Relaxed structures: Pnma BeAl2O4(101) on P63mc ZnO(11-20)

1 cell of BeAl2O4(101) on 2 of ZnO(11-20), with [010] along [1-100]; the film is strained by +2.5% and +0.4% in the plane and −0.5% along its normal. The learned potential PET-MAD placed the film on the substrate, for up to three pairs of terminations. DFT then relaxed up to 6 Å on each side of the interface, with the rest of the substrate held and the rest of the film rigid, and the same atoms of each slab alone.

The interface (40 Al, 20 Be, 136 O and 56 Zn atoms), relaxed in r2SCAN+rVV10:
252
Lattice="0 5.5981 0 -10.4037 0 0 0 0 56" pbc="T T F"
O -7.161 0.98 6.927
O -1.96 0.98 6.927
O -9.762 4.628 6.93
O -4.56 4.628 6.93
Zn -5.339 0.711 7.173
Zn -0.137 0.711 7.173
Zn -7.939 4.895 7.175
Zn -2.737 4.895 7.175
O -9.773 1.843 8.549
O -4.571 1.843 8.549
Zn -7.803 1.911 8.498
Zn -2.601 1.911 8.498
Zn -5.202 3.692 8.496
Zn 0 3.692 8.496
O -7.171 3.761 8.548
O -1.97 3.761 8.548
O -7.186 0.95 10.145
O -1.984 0.95 10.145
O -9.786 4.651 10.146
O -4.584 4.651 10.146
Zn -5.211 0.916 10.179
Zn -0.009 0.916 10.179
Zn -7.811 4.683 10.18
Zn -2.61 4.683 10.18
O -9.776 1.866 11.768
Zn -7.801 1.866 11.768
O -4.574 1.866 11.768
Zn -2.599 1.866 11.768
Zn -10.402 3.732 11.768
O -7.175 3.732 11.768
Zn -5.2 3.732 11.768
O -1.974 3.732 11.768
Zn -10.402 0.933 13.384
O -7.175 0.933 13.384
Zn -5.2 0.933 13.384
O -1.974 0.933 13.384
O -9.776 4.665 13.384
Zn -7.801 4.665 13.384
O -4.574 4.665 13.384
Zn -2.599 4.665 13.384
O -9.776 1.866 15
Zn -7.801 1.866 15
O -4.574 1.866 15
Zn -2.599 1.866 15
Zn -10.402 3.732 15
O -7.175 3.732 15
Zn -5.2 3.732 15
O -1.974 3.732 15
Zn -10.402 0.933 16.616
O -7.175 0.933 16.616
Zn -5.2 0.933 16.616
O -1.974 0.933 16.616
O -9.776 4.665 16.616
Zn -7.801 4.665 16.616
O -4.574 4.665 16.616
Zn -2.599 4.665 16.616
O -9.776 1.866 18.232
Zn -7.801 1.866 18.232
O -4.574 1.866 18.232
Zn -2.599 1.866 18.232
Zn -10.402 3.732 18.232
O -7.175 3.732 18.232
Zn -5.2 3.732 18.232
O -1.974 3.732 18.232
Zn -10.402 0.933 19.848
O -7.175 0.933 19.848
Zn -5.2 0.933 19.848
O -1.974 0.933 19.848
O -9.776 4.665 19.848
Zn -7.801 4.665 19.848
O -4.574 4.665 19.848
Zn -2.599 4.665 19.848
O -9.776 1.866 21.464
Zn -7.801 1.866 21.464
O -4.574 1.866 21.464
Zn -2.599 1.866 21.464
Zn -10.402 3.732 21.464
O -7.175 3.732 21.464
Zn -5.2 3.732 21.464
O -1.974 3.732 21.464
O -7.167 0.897 23.017
Zn -5.194 0.898 23.041
Zn -0.002 0.881 23.036
O -1.968 0.904 23.062
O -9.789 4.616 23.131
Zn -7.804 4.643 23.097
O -4.577 4.64 23.099
Zn -2.607 4.634 23.116
Zn -7.826 1.909 24.537
O -9.789 1.831 24.628
O -4.524 1.91 24.555
Zn -2.575 1.893 24.624
O -7.206 3.758 24.745
Zn -10.396 3.694 24.786
Zn -5.209 3.738 24.767
O -1.973 3.767 24.793
O -7.116 0.934 26.081
Zn -10.334 0.859 26.244
Zn -5.172 0.933 26.152
O -1.893 0.995 26.314
O -4.53 4.726 26.326
Zn -7.885 4.783 26.381
Zn -2.591 4.76 26.403
O -9.876 4.535 26.497
Zn -7.575 2.264 27.366
O -4.633 2.103 27.526
Zn -2.806 2.17 27.492
O -9.334 1.671 27.633
O -7.124 3.949 27.944
Zn -5.219 3.877 28.025
O -2.158 3.86 28.178
Zn -0.109 3.921 28.293
Be -9.646 1.268 29.05
O -0.1 5.568 29.522
O -0.159 2.454 29.667
Be -2.771 3.97 29.659
O -4.439 3.98 29.856
O -4.975 1.141 30.009
O -8.436 1.183 30.332
Al -1.388 1.165 30.355
Al -6.688 1.148 30.515
O -2.532 2.589 30.688
O -2.494 5.309 30.689
O -8.406 3.967 30.767
Al -4.379 2.554 31.077
Al -9.52 5.328 31.145
Al -4.367 5.366 31.095
Al -9.531 2.619 31.199
O -6.249 2.487 31.665
O -6.253 5.431 31.679
O -0.241 1.149 31.765
O -0.255 3.978 31.973
Al -7.291 3.964 32.274
Al -2.064 3.966 32.319
O -3.97 3.961 32.354
O -4.244 1.161 32.473
Be -5.852 1.162 32.666
O -8.681 2.654 32.906
O -8.676 5.287 32.897
Be -0.984 1.159 33.132
Be -9.617 3.983 33.289
O -1.945 2.464 33.492
O -1.95 5.463 33.498
Be -4.65 3.962 33.8
O -6.337 3.962 33.895
O -6.607 1.164 34.004
Al -8.57 1.166 34.079
Al -3.379 1.164 34.119
O -10.396 1.164 34.434
O -10.286 3.964 34.703
O -4.383 2.658 34.81
O -4.378 5.268 34.81
Al -6.253 2.563 35.186
Al -1.051 2.565 35.186
Al -6.252 5.362 35.187
Al -1.051 5.364 35.188
O -8.122 2.469 35.563
O -8.127 5.457 35.564
O -2.219 1.165 35.67
O -2.109 3.964 35.939
Al -9.118 3.963 36.242
Al -3.938 3.965 36.297
O -5.882 3.965 36.389
Be -7.854 1.157 36.543
O -6.168 1.166 36.48
O -0.155 2.658 36.86
O -0.15 5.268 36.861
Be -2.912 1.166 37.068
Be -1.076 3.961 37.279
O -3.834 2.469 37.487
O -3.839 5.459 37.488
Be -6.538 3.968 37.804
O -8.223 3.959 37.866
O -8.511 1.161 37.958
Al -5.275 1.164 38.106
Al -0.051 1.163 38.051
O -1.88 1.164 38.408
O -1.769 3.964 38.677
O -6.27 2.658 38.783
O -6.265 5.268 38.783
Al -8.141 2.563 39.16
Al -2.938 2.565 39.16
Al -8.139 5.362 39.16
Al -2.939 5.364 39.161
O -10.009 2.469 39.537
O -10.014 5.457 39.537
O -4.106 1.165 39.644
O -3.997 3.964 39.912
Al -0.602 3.963 40.215
Al -5.826 3.965 40.271
O -7.769 3.965 40.362
Be -9.741 1.157 40.516
O -8.055 1.166 40.453
O -2.042 2.658 40.833
O -2.037 5.268 40.834
Be -4.799 1.166 41.042
Be -2.963 3.961 41.252
O -5.721 2.469 41.46
O -5.726 5.459 41.461
O -10.111 3.959 41.839
Be -8.426 3.968 41.778
O -10.398 1.161 41.931
Al -1.938 1.163 42.024
Al -7.162 1.164 42.079
O -3.767 1.164 42.381
O -3.657 3.964 42.65
O -8.158 2.658 42.756
O -8.153 5.268 42.756
Al -10.028 2.563 43.133
Al -4.826 2.565 43.133
Al -10.027 5.362 43.133
Al -4.826 5.364 43.134
O -1.493 2.469 43.51
O -1.498 5.457 43.51
O -5.994 1.165 43.617
O -5.884 3.964 43.886
Al -2.493 3.962 44.203
O -9.67 3.963 44.313
Al -7.708 3.962 44.257
O -9.941 1.163 44.426
Be -1.223 1.163 44.511
O -3.931 2.669 44.815
O -3.933 5.256 44.816
Be -6.67 1.165 45.034
Be -4.903 3.962 45.195
O -7.597 2.481 45.434
O -7.596 5.446 45.435
Be -0.011 3.964 45.655
Al -3.814 1.161 45.934
O -1.922 1.166 45.932
O -1.624 3.964 45.851
Al -8.978 1.164 46.05
O -5.61 1.164 46.347
O -5.642 3.963 46.561
O -10.021 2.647 46.65
O -10.021 5.281 46.651
Al -6.714 2.489 47.185
Al -1.479 2.573 47.233
Al -6.714 5.439 47.185
Al -1.478 5.359 47.233
O -7.883 1.164 47.563
O -3.376 2.536 47.623
O -3.378 5.398 47.62
Al -9.604 3.963 47.825
Al -4.516 3.965 48.017
O -7.874 3.964 48.096
O -0.905 3.966 48.346
Be -3.005 1.168 48.361
O -1.462 1.166 48.4
O -5.755 2.744 48.763
O -5.752 5.184 48.763
Be -6.597 3.965 49.078

The strained slab of Pnma BeAl2O4(101) alone (40 Al, 20 Be and 80 O atoms), relaxed in r2SCAN+rVV10:
140
Lattice="0 5.5981 0 -10.4037 0 0 0 0 33.6" pbc="T T F"
Be -9.674 1.163 6.874
O -0.117 2.38 7.195
O -0.117 5.543 7.195
O -4.965 1.163 7.609
O -4.406 3.962 7.557
Be -2.866 3.962 7.594
O -8.399 1.163 7.865
Al -1.355 1.163 7.938
Al -6.67 1.163 8.126
O -2.494 2.597 8.339
O -2.495 5.328 8.338
O -8.396 3.962 8.391
Al -4.395 2.555 8.723
Al -4.395 5.369 8.722
Al -9.565 2.639 8.769
Al -9.565 5.285 8.768
O -6.257 2.482 9.303
O -6.257 5.442 9.302
O -0.234 1.163 9.399
O -0.266 3.962 9.608
Al -7.301 3.962 9.906
O -3.954 3.962 10.027
Al -2.06 3.961 10.022
O -4.25 1.162 10.104
Be -5.864 1.162 10.299
O -8.683 2.645 10.522
O -8.683 5.278 10.522
Be -0.972 1.162 10.763
Be -9.61 3.962 10.924
O -1.943 2.457 11.143
O -1.943 5.465 11.143
Be -4.651 3.961 11.446
O -6.339 3.962 11.531
O -6.608 1.161 11.641
Al -8.572 1.163 11.703
Al -3.383 1.162 11.758
O -10.395 1.162 12.074
O -10.284 3.962 12.343
O -4.381 2.655 12.449
O -4.376 5.266 12.449
Al -6.252 2.561 12.826
Al -1.05 2.563 12.826
Al -6.251 5.36 12.826
Al -1.05 5.362 12.827
O -8.121 2.466 13.203
O -8.125 5.454 13.203
O -2.218 1.163 13.31
O -2.108 3.962 13.579
Al -9.117 3.96 13.881
Al -3.937 3.962 13.937
O -5.88 3.963 14.028
O -6.167 1.164 14.119
Be -7.852 1.155 14.182
O -0.154 2.655 14.499
O -0.149 5.265 14.5
Be -2.911 1.163 14.708
Be -1.075 3.958 14.918
O -3.833 2.466 15.126
O -3.838 5.457 15.127
Be -6.537 3.966 15.444
O -8.222 3.957 15.505
O -8.509 1.159 15.597
Al -5.274 1.162 15.745
Al -0.05 1.161 15.691
O -1.878 1.162 16.047
O -1.768 3.962 16.316
O -6.269 2.655 16.422
O -6.264 5.266 16.422
Al -8.14 2.561 16.799
Al -2.937 2.563 16.799
Al -8.138 5.36 16.799
Al -2.938 5.362 16.801
O -10.008 2.466 17.176
O -10.013 5.454 17.176
O -4.105 1.163 17.283
O -3.996 3.962 17.552
Al -5.824 3.962 17.91
Al -0.601 3.96 17.854
O -7.768 3.963 18.002
O -8.054 1.164 18.093
Be -9.74 1.155 18.155
O -2.041 2.655 18.472
O -2.036 5.265 18.473
Be -4.798 1.163 18.681
Be -2.962 3.958 18.892
O -5.72 2.466 19.099
O -5.725 5.457 19.1
Be -8.425 3.966 19.417
O -10.109 3.957 19.479
O -10.397 1.159 19.57
Al -7.161 1.162 19.718
Al -1.937 1.161 19.664
O -3.766 1.162 20.02
O -3.655 3.962 20.289
O -8.156 2.655 20.396
O -8.151 5.266 20.396
Al -10.027 2.561 20.772
Al -4.825 2.563 20.772
Al -10.026 5.36 20.772
Al -4.825 5.362 20.774
O -1.492 2.466 21.149
O -1.497 5.454 21.149
O -5.993 1.163 21.256
O -5.883 3.962 21.525
Al -2.491 3.96 21.842
Al -7.707 3.96 21.896
O -9.669 3.961 21.953
O -9.94 1.161 22.066
Be -1.222 1.161 22.15
O -3.93 2.666 22.455
O -3.932 5.253 22.456
Be -6.669 1.162 22.673
Be -4.902 3.959 22.834
O -7.596 2.478 23.073
O -7.595 5.444 23.074
Be -0.01 3.962 23.294
O -1.623 3.962 23.49
Al -3.813 1.159 23.574
O -1.921 1.163 23.571
Al -8.977 1.161 23.69
O -5.608 1.161 23.986
O -5.641 3.96 24.201
O -10.02 2.644 24.29
O -10.02 5.279 24.29
Al -6.713 2.486 24.825
Al -6.712 5.437 24.825
Al -1.478 2.571 24.873
Al -1.477 5.356 24.872
O -7.882 1.161 25.203
O -3.375 2.533 25.262
O -3.377 5.396 25.259
Al -9.603 3.961 25.465
O -7.873 3.962 25.735
Al -4.515 3.963 25.657
Be -3.003 1.165 26
O -1.46 1.163 26.04
O -0.903 3.964 25.986
O -5.754 2.742 26.402
O -5.751 5.182 26.403
Be -6.596 3.963 26.717
